Relaxed structures: Fd-3m LaNi2(100) on P63mc CdSe(11-20)

2 cells of LaNi2(100) on 1 of CdSe(11-20), with [010] along [0001]; the film is strained by +3.0% and −3.1% in the plane and +0.4% along its normal. The learned potential PET-MAD placed the film on the substrate, for up to three pairs of terminations. DFT then relaxed up to 6 Å on each side of the interface, with the rest of the substrate held and the rest of the film rigid, and the same atoms of each slab alone.

The interface (22 Cd, 14 La, 28 Ni and 22 Se atoms), relaxed in r2SCAN+rVV10:
86
Lattice="7.0487 0 0 0 7.4971 0 0 0 50.4" pbc="T T F"
Se 0.739 2.359 7.545
Se 4.264 5.131 7.546
Cd 3.142 2.926 8.242
Cd 6.669 4.565 8.24
Cd 7.027 1.241 9.787
Cd 3.5 6.252 9.786
Se 4.348 1.275 9.882
Se 0.823 6.218 9.88
Se 0.837 2.482 11.995
Se 4.361 5.013 11.996
Cd 3.493 2.511 12.061
Cd 7.017 4.984 12.062
Se 4.394 1.25 14.182
Cd 7.047 1.25 14.182
Se 0.87 6.248 14.182
Cd 3.523 6.248 14.182
Se 0.87 2.499 16.346
Cd 3.523 2.499 16.346
Se 4.394 4.998 16.346
Cd 7.047 4.998 16.346
Se 4.394 1.25 18.51
Cd 7.047 1.25 18.51
Se 0.87 6.248 18.51
Cd 3.523 6.248 18.51
Se 0.87 2.499 20.674
Cd 3.523 2.499 20.674
Se 4.394 4.998 20.674
Cd 7.047 4.998 20.674
Se 4.394 1.25 22.839
Cd 7.047 1.25 22.839
Se 0.87 6.248 22.839
Cd 3.523 6.248 22.839
Cd 7.018 4.954 24.947
Se 0.881 2.474 25.004
Cd 3.523 2.519 24.988
Se 4.376 5.013 25.01
Se 0.818 6.163 27.114
Cd 3.483 6.381 27.08
Cd 0.044 1.176 27.155
Se 4.446 1.334 27.171
Se 1.179 2.297 29.34
Cd 6.961 5.155 29.383
Se 3.643 5.293 29.502
La 4.282 1.988 30.115
Ni 6.758 2.948 31.064
Ni 1.552 0.961 31.183
Ni 5.165 4.796 31.165
Ni 3.442 6.906 31.222
Cd 6.328 7.165 31.448
La 2.121 4.214 31.814
Ni 3.346 1.219 32.868
Ni 4.936 3.024 32.867
Ni 6.807 4.865 32.917
Ni 1.53 6.747 32.926
La 0.457 1.875 33.554
La 4.296 5.984 33.667
Ni 3.223 3.042 34.64
Ni 5.013 1.165 34.704
Ni 1.551 4.864 34.703
Ni 6.84 6.728 34.717
La 2.394 0.246 35.548
La 5.935 3.909 35.519
Ni 6.817 1.129 36.476
Ni 1.536 3.005 36.484
Ni 3.293 4.877 36.476
Ni 5.061 6.753 36.484
La 4.176 2.066 37.394
La 0.651 5.815 37.394
Ni 1.528 1.137 38.295
Ni 6.822 3.002 38.298
Ni 5.052 4.885 38.295
Ni 3.298 6.751 38.298
La 5.94 0.195 39.189
La 2.416 3.944 39.189
Ni 3.258 1.097 40.133
Ni 5.09 3.04 40.132
Ni 6.783 4.845 40.133
Ni 1.566 6.788 40.132
La 0.649 2.064 41.021
La 4.173 5.813 41.021
Ni 5.043 1.171 41.801
Ni 3.31 2.971 41.808
Ni 1.518 4.92 41.801
Ni 6.835 6.72 41.808
La 2.418 0.189 42.889
La 5.943 3.937 42.889

The strained slab of Fd-3m LaNi2(100) alone (14 La and 28 Ni atoms), relaxed in r2SCAN+rVV10:
42
Lattice="7.0487 0 0 0 7.4971 0 0 0 25.6" pbc="T T F"
La 5.885 0.259 7.011
Ni 1.509 1.101 7.02
Ni 6.844 3.05 7.021
La 2.472 3.888 7.01
Ni 5.034 4.845 7.016
Ni 3.319 6.803 7.017
Ni 3.356 1.198 8.541
Ni 4.998 2.953 8.543
Ni 6.886 4.946 8.531
Ni 1.467 6.7 8.53
La 0.654 2.075 9.379
La 4.177 5.823 9.368
Ni 5.063 1.129 10.303
Ni 3.29 3.02 10.303
Ni 1.536 4.883 10.299
Ni 6.816 6.763 10.299
La 2.414 0.194 11.224
La 5.941 3.954 11.224
Ni 6.818 1.137 12.13
Ni 1.537 3.013 12.138
Ni 3.294 4.885 12.13
Ni 5.062 6.761 12.138
La 4.177 2.074 13.047
La 0.652 5.823 13.047
Ni 1.529 1.145 13.948
Ni 5.053 4.893 13.948
Ni 6.823 3.01 13.952
Ni 3.299 6.759 13.952
La 5.941 0.203 14.843
La 2.417 3.951 14.843
Ni 3.26 1.105 15.787
Ni 5.091 3.048 15.785
Ni 6.784 4.853 15.787
Ni 1.567 6.796 15.785
La 0.65 2.072 16.675
La 4.174 5.821 16.675
Ni 5.044 1.179 17.455
Ni 3.311 2.979 17.462
Ni 1.52 4.928 17.455
Ni 6.836 6.728 17.462
La 2.419 0.197 18.543
La 5.944 3.945 18.543

The interface (22 Cd, 14 La, 28 Ni and 22 Se atoms), relaxed in r2SCAN+rVV10:
86
Lattice="7.0487 0 0 0 7.4971 0 0 0 48" pbc="T T F"
Se 0.739 2.359 6.64
Se 4.264 5.131 6.64
Cd 3.142 2.926 7.336
Cd 6.669 4.565 7.335
Cd 7.027 1.241 8.881
Cd 3.5 6.252 8.881
Se 4.348 1.275 8.976
Se 0.823 6.218 8.975
Se 0.837 2.482 11.089
Se 4.361 5.013 11.09
Cd 3.493 2.511 11.156
Cd 7.017 4.984 11.156
Se 4.394 1.25 13.276
Cd 7.047 1.25 13.276
Se 0.87 6.248 13.276
Cd 3.523 6.248 13.276
Se 0.87 2.499 15.44
Cd 3.523 2.499 15.44
Se 4.394 4.998 15.44
Cd 7.047 4.998 15.44
Se 4.394 1.25 17.605
Cd 7.047 1.25 17.605
Se 0.87 6.248 17.605
Cd 3.523 6.248 17.605
Se 0.87 2.499 19.769
Cd 3.523 2.499 19.769
Se 4.394 4.998 19.769
Cd 7.047 4.998 19.769
Se 4.394 1.25 21.933
Cd 7.047 1.25 21.933
Se 0.87 6.248 21.933
Cd 3.523 6.248 21.933
Se 4.421 4.881 23.965
Cd 3.483 2.417 24.134
Se 0.846 2.505 24.118
Cd 0.022 5.021 24.121
Cd 3.251 6.279 25.789
Se 4.438 1.092 26.222
Se 0.639 6.288 26.371
Cd 0.336 1.479 26.537
Se 3.69 4.81 28.011
Cd 1.773 2.674 28.683
Cd 5.616 6.705 28.685
La 4.977 2.335 28.864
La 1.921 6.844 29.159
Se 6.91 4.312 29.676
Ni 4.929 0.472 30.916
Ni 3.216 2.192 30.911
Ni 7.001 6.304 31.051
Ni 1.679 4.439 31.187
La 4.31 5.122 31.362
La 0.535 1.695 31.626
Ni 3.3 0.522 32.694
Ni 5.081 2.485 32.662
Ni 6.858 4.399 32.842
Ni 1.673 6.303 32.758
La 2.561 3.401 33.599
La 5.949 7.153 33.578
Ni 1.576 0.614 34.525
Ni 6.87 2.433 34.516
Ni 5.079 4.339 34.519
Ni 3.362 6.198 34.524
La 4.231 1.514 35.437
La 0.706 5.262 35.437
Ni 1.586 2.451 36.344
Ni 5.11 6.199 36.344
Ni 6.878 0.578 36.352
Ni 3.354 4.326 36.352
La 5.995 3.388 37.274
La 2.471 7.136 37.274
Ni 5.14 0.557 38.166
Ni 3.321 2.471 38.164
Ni 1.615 4.305 38.166
Ni 6.845 6.22 38.164
La 0.706 1.512 39.093
La 4.231 5.26 39.093
Ni 3.412 0.625 39.898
Ni 5.05 2.399 39.897
Ni 6.936 4.374 39.898
Ni 1.526 6.147 39.897
Ni 1.562 0.55 41.428
Ni 6.896 2.476 41.428
La 2.466 3.385 41.392
Ni 5.086 4.298 41.428
Ni 3.371 6.224 41.428
La 5.991 7.133 41.392

The strained slab of Fd-3m LaNi2(100) alone (14 La and 28 Ni atoms), relaxed in r2SCAN+rVV10:
42
Lattice="7.0487 0 0 0 7.4971 0 0 0 25.6" pbc="T T F"
La 6.305 7.37 6.454
La 5.385 3.671 7.925
La 2.866 6.441 8.02
Ni 5.065 0.763 8.583
Ni 6.926 6.116 8.59
Ni 3.255 2.378 8.683
Ni 1.519 4.282 8.678
La 0.736 1.529 9.507
Ni 3.272 0.557 10.413
Ni 5.135 2.418 10.447
Ni 6.797 4.244 10.394
Ni 1.529 6.275 10.427
La 5.625 6.777 10.966
La 2.749 3.738 11.053
Ni 1.517 0.62 12.204
Ni 6.895 2.433 12.199
Ni 5.143 4.283 12.277
Ni 3.264 6.257 12.268
La 4.2 1.517 13.078
La 0.676 5.266 13.078
Ni 6.847 0.581 13.994
Ni 1.555 2.454 13.986
Ni 3.323 4.33 13.994
Ni 5.079 6.202 13.986
La 5.964 3.391 14.916
La 2.44 7.139 14.916
Ni 5.109 0.56 15.807
Ni 3.29 2.475 15.806
Ni 1.585 4.309 15.807
Ni 6.815 6.223 15.806
La 0.676 1.515 16.735
La 4.2 5.263 16.735
Ni 3.381 0.629 17.539
Ni 5.02 2.402 17.539
Ni 6.905 4.377 17.539
Ni 1.496 6.151 17.539
La 2.436 3.388 19.034
La 5.96 7.136 19.034
Ni 1.531 0.553 19.07
Ni 6.865 2.479 19.069
Ni 5.055 4.302 19.07
Ni 3.341 6.228 19.069

The interface (22 Cd, 14 La, 28 Ni and 22 Se atoms), relaxed in r2SCAN+rVV10:
86
Lattice="7.0487 0 0 0 7.4971 0 0 0 50.4" pbc="T T F"
Se 0.739 2.359 6.966
Se 4.264 5.131 6.966
Cd 3.142 2.926 7.662
Cd 6.669 4.565 7.661
Cd 7.027 1.241 9.207
Cd 3.5 6.252 9.207
Se 4.348 1.275 9.302
Se 0.823 6.218 9.301
Se 0.837 2.482 11.415
Se 4.361 5.013 11.416
Cd 3.493 2.511 11.482
Cd 7.017 4.984 11.482
Se 4.394 1.25 13.602
Cd 7.047 1.25 13.602
Se 0.87 6.248 13.602
Cd 3.523 6.248 13.602
Se 0.87 2.499 15.766
Cd 3.523 2.499 15.766
Se 4.394 4.998 15.766
Cd 7.047 4.998 15.766
Se 4.394 1.25 17.931
Cd 7.047 1.25 17.931
Se 0.87 6.248 17.931
Cd 3.523 6.248 17.931
Se 0.87 2.499 20.095
Cd 3.523 2.499 20.095
Se 4.394 4.998 20.095
Cd 7.047 4.998 20.095
Se 4.394 1.25 22.259
Cd 7.047 1.25 22.259
Se 0.87 6.248 22.259
Cd 3.523 6.248 22.259
Se 0.894 2.596 24.322
Cd 3.521 2.608 24.323
Cd 0.023 5.114 24.518
Se 4.396 5.082 24.476
Se 4.547 1.249 26.319
Cd 0.181 1.161 26.383
Cd 3.341 6.364 26.53
Se 0.738 6.126 26.842
Se 1.425 2.547 28.384
Cd 4.212 2.875 28.408
Se 4.109 5.583 29.021
Cd 6.495 0.736 29.546
La 6.799 4.574 29.784
La 2.883 0.55 30.161
Ni 4.934 2.299 30.792
Ni 0.86 6.582 30.889
La 3.282 4.429 32.053
Ni 5.861 3.413 32.582
Ni 0.515 5.067 32.619
Ni 3.886 1.406 32.673
Ni 2.273 7.057 32.708
La 6.57 0.511 32.909
Ni 0.544 3.244 34.231
Ni 5.716 5.234 34.217
Ni 4.08 6.992 34.249
Ni 2.134 1.479 34.257
La 4.747 2.515 35.004
La 1.454 5.996 35.031
Ni 0.413 1.392 35.984
Ni 2.215 3.304 36.024
Ni 4.005 5.179 36.002
Ni 5.801 7.092 35.979
La 3.112 0.494 36.918
La 6.636 4.243 36.918
Ni 5.784 1.416 37.811
Ni 3.967 3.324 37.812
Ni 2.26 5.164 37.811
Ni 0.443 7.073 37.812
La 1.352 2.371 38.751
La 4.877 6.119 38.751
Ni 4.067 1.474 39.536
Ni 5.685 3.26 39.54
Ni 0.542 5.222 39.536
Ni 2.16 7.008 39.54
Ni 2.283 1.386 41.123
Ni 0.421 3.353 41.142
Ni 5.807 5.135 41.123
Ni 3.945 7.101 41.142
La 6.622 0.522 41.195
La 3.098 4.271 41.195
Ni 1.425 2.425 43.052
Ni 4.949 6.174 43.052
La 3.028 0.493 43.515
La 6.552 4.242 43.515

The strained slab of Fd-3m LaNi2(100) alone (14 La and 28 Ni atoms), relaxed in r2SCAN+rVV10:
42
Lattice="7.0487 0 0 0 7.4971 0 0 0 26.88" pbc="T T F"
La 3.128 0.471 6.725
La 6.654 4.22 6.725
Ni 4.711 2.505 7.309
Ni 1.187 6.254 7.309
La 6.616 0.514 9.048
La 3.091 4.262 9.046
Ni 3.941 1.366 9.191
Ni 5.809 3.353 9.186
Ni 0.417 5.115 9.19
Ni 2.284 7.102 9.187
Ni 2.153 1.484 10.774
Ni 0.555 3.232 10.762
Ni 5.678 5.232 10.774
Ni 4.08 6.98 10.762
La 4.868 2.37 11.589
La 1.345 6.118 11.589
Ni 0.437 1.403 12.515
Ni 2.252 3.335 12.516
Ni 3.961 5.152 12.515
Ni 5.777 7.083 12.516
La 3.106 0.493 13.446
La 6.63 4.242 13.446
Ni 5.779 1.415 14.339
Ni 3.961 3.324 14.34
Ni 2.254 5.164 14.339
Ni 0.437 7.072 14.34
La 1.346 2.37 15.279
La 4.871 6.119 15.279
Ni 4.061 1.473 16.064
Ni 5.679 3.259 16.069
Ni 0.536 5.221 16.064
Ni 2.155 7.008 16.069
La 6.616 0.521 17.723
Ni 2.277 1.385 17.651
Ni 0.415 3.352 17.67
La 3.092 4.27 17.723
Ni 5.801 5.134 17.651
Ni 3.939 7.101 17.67
Ni 1.419 2.425 19.58
Ni 4.943 6.173 19.58
La 3.022 0.492 20.043
La 6.546 4.241 20.043
